Relaxed crystal structures

Li2HgZrF8 (I-4), relaxed in r2SCAN:
{"group": "I-4", "cell": {"a": 5.113, "c": 10.731}, "sites": [["Li", "2a", 0, 0, 0], ["Li", "2c", 0, 0.5, 0.25], ["Hg", "2b", 0, 0, 0.5], ["Zr", "2d", 0, 0.5, 0.75], ["F", "8g", 0.145, 0.2857, 0.9103], ["F", "8g", 0.1867, 0.7834, 0.3177]]}

LiBF3(BF4) (P3), relaxed in r2SCAN:
{"group": "P3", "cell": {"a": 4.9, "c": 6.238}, "sites": [["Li", "1a", 0, 0, 0], ["B", "1b", "1/3", "2/3", 0.2055], ["F", "1b", "1/3", "2/3", 0.4236], ["F", "3d", 0.305, 0.3837, 0.1239], ["B", "1c", "2/3", "1/3", 0.7559], ["F", "3d", 0.3692, 0.1104, 0.7553]]}

LiTeF5 (I4), relaxed in r2SCAN:
{"group": "I4", "cell": {"a": 5.361, "c": 7.63}, "sites": [["Te", "2a", 0, 0, 0], ["F", "2a", 0, 0, 0.2482], ["Li", "2a", 0, 0, 0.4969], ["F", "8c", 0.2984, 0.2041, 0.0472]]}

LiTeF5 (C2), relaxed in r2SCAN:
{"group": "I2", "cell": {"a": 6.321, "b": 4.903, "c": 6.703, "beta": 93.46}, "sites": [["Te", "2a", 0, 0, 0], ["F", "2a", 0, 0.3818, 0], ["Li", "2b", 0.5, 0.3281, 0], ["F", "4c", 0.3, 0.0784, 0.0888], ["F", "4c", -0.077, 0.0555, 0.2825]]}

LiTeF5 (C2), relaxed in LDA:
{"group": "I2", "cell": {"a": 6.123, "b": 4.679, "c": 6.524, "beta": 93.69}, "sites": [["Te", "2a", 0, 0, 0], ["F", "2a", 0, 0.4018, 0], ["Li", "2b", 0.5, 0.3337, 0], ["F", "4c", 0.3057, 0.0828, 0.1049], ["F", "4c", -0.0931, 0.0626, 0.2846]]}

LiHg(BF4)F2 (P1), relaxed in r2SCAN:
{"group": "P1", "cell": {"a": 5.527, "b": 4.796, "c": 6.516, "alpha": 93.08, "beta": 48.89, "gamma": 86.21}, "sites": [["Hg", "1a", 0, 0, 0], ["F", "1a", 0.8245, 0.0836, 0.3795], ["F", "1a", 0.1847, 0.9104, 0.6194], ["B", "1a", 0.4877, 0.5225, 0.0103], ["F", "1a", 0.4073, 0.3804, 0.2273], ["F", "1a", 0.4672, 0.8126, 0.0728], ["F", "1a", 0.8052, 0.4176, 0.7744], ["F", "1a", 0.2725, 0.4795, 0.9701], ["Li", "1a", 0.0921, 0.1346, 0.4522]]}

Li2MgZrF8 (I-4), relaxed in LDA:
{"group": "I-4", "cell": {"a": 4.891, "c": 9.893}, "sites": [["Li", "2a", 0, 0, 0], ["Li", "2c", 0, 0.5, 0.25], ["Mg", "2b", 0, 0, 0.5], ["Zr", "2d", 0, 0.5, 0.75], ["F", "8g", 0.1742, 0.2908, 0.9179], ["F", "8g", 0.1783, 0.7819, 0.3287]]}

Li2HgBeF6 (C2), relaxed in r2SCAN:
{"group": "C2", "cell": {"a": 10.395, "b": 4.963, "c": 5.18, "beta": 89.85}, "sites": [["Be", "2a", 0, 0.475, 0], ["Hg", "2b", 0, 0.0494, 0.5], ["Li", "4c", 0.2631, 0.2443, 0.2767], ["F", "4c", 0.1038, 0.2899, 0.1244], ["F", "4c", 0.067, 0.6501, 0.7915], ["F", "4c", 0.1953, 0.0657, 0.5645]]}

LiHg(BF4)F2 (P1), relaxed in r2SCAN:
{"group": "P1", "cell": {"a": 5.309, "b": 5.237, "c": 6.89, "alpha": 117.63, "beta": 83.79, "gamma": 131.49}, "sites": [["Li", "1a", 0, 0, 0], ["B", "1a", 0.3979, 0.8128, 0.0886], ["F", "1a", 0.3952, 0.9121, 0.313], ["F", "1a", 0.39, 0.4981, -0.0131], ["F", "1a", 0.7055, 1.1381, 0.0827], ["F", "1a", 0.1086, 0.6806, -0.0425], ["F", "1a", 0.1515, 0.2485, 0.3288], ["Hg", "1a", -0.0387, -0.0252, 0.5019], ["F", "1a", 0.7759, 0.7134, 0.6812]]}

LiHg(BF4)F2 (P1), relaxed in r2SCAN:
{"group": "P1", "cell": {"a": 4.383, "b": 4.907, "c": 6.021, "alpha": 96.43, "beta": 101.8, "gamma": 83.36}, "sites": [["Hg", "1a", 0, 0, 0], ["F", "1a", 0.4169, -0.0508, 0.2027], ["F", "1a", 0.5845, 1.0724, 0.8005], ["Li", "1a", 0.5954, 0.0908, 0.4945], ["B", "1a", 0.0638, 0.5045, 0.4243], ["F", "1a", -0.0375, 0.2576, 0.4731], ["F", "1a", -0.0578, 0.7315, 0.5498], ["F", "1a", -0.0377, 0.5304, 0.1891], ["F", "1a", 0.3882, 0.4777, 0.479]]}
